Trigonal CdAlBiS from first principles

CdAlBiS was derived from CdAlSbS (R3m; itself a constructed crystal) by replacing Sb by Bi.

Method
We optimised the atoms and lattice with plane-wave r2SCAN in VASP, keeping the symmetry. We then ran the hybrid HSE06 (VASP) on the result. For comparison we relaxed it with PBEsol (Quantum ESPRESSO).

Computing times, on virtual CPUs of a shared Intel Xeon server
Method | k-points | One run
r2SCAN (VASP) | 8×8×8 | not given
PBEsol (Quantum ESPRESSO) | 8×8×8 | 4.7 min on 4 CPUs
r2SCAN+rVV10 (VASP) | 8×8×8 | not given
HSE06 (VASP) | 5×5×5 | not given
Hartree-Fock (VASP) | 5×5×5 | not given
One run is the wall time to compute the 4-atom cell from scratch, at fixed geometry with those k-points, plus any analysis of its bands, orbitals and charges, which differs between methods.

Spin-orbit coupling is left out of the properties listed below, though the crystal holds Bi. The formation energy's elemental references include the S8 molecule.

Structure
The crystal is trigonal, R3m (No. 160, hexagonal axes), with a = 4.360 Å, c = 20.887 Å. Its sites are Al 3a (0, 0, 0.4864); S 3a (0, 0, 0.3769); Cd 3a (0, 0, 0.0021); Bi 3a (0, 0, 0.8659).

Properties
Method | Band gap (eV) | Formation energy (eV/atom) | Volume per atom (Å³)
r2SCAN | 0.00 | −0.438 | 28.65
HSE06 | 0.22 | n/a | n/a
PBEsol | 0.00 | −0.302 | 28.16

It has no band gap in r2SCAN. Hartree-Fock typically makes a semiconductor's gap 5.9 eV too wide. Hartree-Fock in the program VASP disagrees on the band gap, giving 5.43 eV. AK13 in the program VASP disagrees on the band gap, giving 0.82 eV.

Stability
At 0 K, PBEsol finds no imaginary vibration at the zone centre.